Relaxed structures: Ba2MgAs2

In Ba2MgAs2, every Mg atom was replaced by Ca or Cd. Each began in the structure of Ba2MgAs2, and the atoms and the lattice relaxed within its symmetry.

Ba2MgAs2 (Ibam), relaxed in PBEsol (GPAW):
{"group": "Ibam", "cell": {"a": 7.127, "b": 13.336, "c": 6.593}, "sites": [["As", "8j", 0.2134, 0.1102, 0.5], ["Ba", "8j", 0.1764, 0.3575, 0.5], ["Mg", "4a", 0, 0, 0.25]]}

Ba2CaAs2 (Ibam), relaxed in PBEsol (GPAW):
{"group": "Ibam", "cell": {"a": 7.892, "b": 12.903, "c": 6.83}, "sites": [["As", "8j", 0.237, 0.1098, 0.5], ["Ba", "8j", 0.1454, 0.3538, 0.5], ["Ca", "4a", 0, 0, 0.25]]}

Ba2CaAs2 (Ibam), relaxed in r2SCAN (VASP):
{"group": "Ibam", "cell": {"a": 7.912, "b": 13.074, "c": 6.937}, "sites": [["As", "8j", 0.2352, 0.11, 0.5], ["Ba", "8j", 0.1466, 0.3537, 0.5], ["Ca", "4a", 0, 0, 0.25]]}

Ba2CdAs2 (Ibam), relaxed in PBEsol (GPAW):
{"group": "Ibam", "cell": {"a": 7.076, "b": 13.467, "c": 6.672}, "sites": [["As", "8j", 0.2177, 0.1132, 0.5], ["Ba", "8j", 0.1867, 0.3602, 0.5], ["Cd", "4a", 0, 0, 0.25]]}

Ba2CdAs2 (Ibam), relaxed in r2SCAN (VASP):
{"group": "Ibam", "cell": {"a": 7.157, "b": 13.601, "c": 6.761}, "sites": [["As", "8j", 0.2176, 0.113, 0.5], ["Ba", "8j", 0.1862, 0.3598, 0.5], ["Cd", "4a", 0, 0, 0.25]]}

Ba2CdAs2 (Ibam), held on the lattice of Ba2MgAs2, relaxed in HSE06 (VASP):
{"group": "Ibam", "cell": {"a": 7.163, "b": 13.434, "c": 6.64}, "sites": [["As", "8j", 0.2195, 0.1132, 0.5], ["Ba", "8j", 0.1822, 0.3598, 0.5], ["Cd", "4a", 0, 0, 0.25]]}

Ba2CdAs2 (Ibam), held on the lattice of Ba2MgAs2, relaxed in PBEsol (GPAW):
{"group": "Ibam", "cell": {"a": 7.127, "b": 13.336, "c": 6.593}, "sites": [["As", "8j", 0.2192, 0.1133, 0.5], ["Ba", "8j", 0.1835, 0.3605, 0.5], ["Cd", "4a", 0, 0, 0.25]]}

Ba2CdAs2 (Ibam), held on the lattice of Ba2MgAs2, relaxed in r2SCAN (VASP):
{"group": "Ibam", "cell": {"a": 7.17, "b": 13.465, "c": 6.65}, "sites": [["As", "8j", 0.2192, 0.1134, 0.5], ["Ba", "8j", 0.1834, 0.3599, 0.5], ["Cd", "4a", 0, 0, 0.25]]}
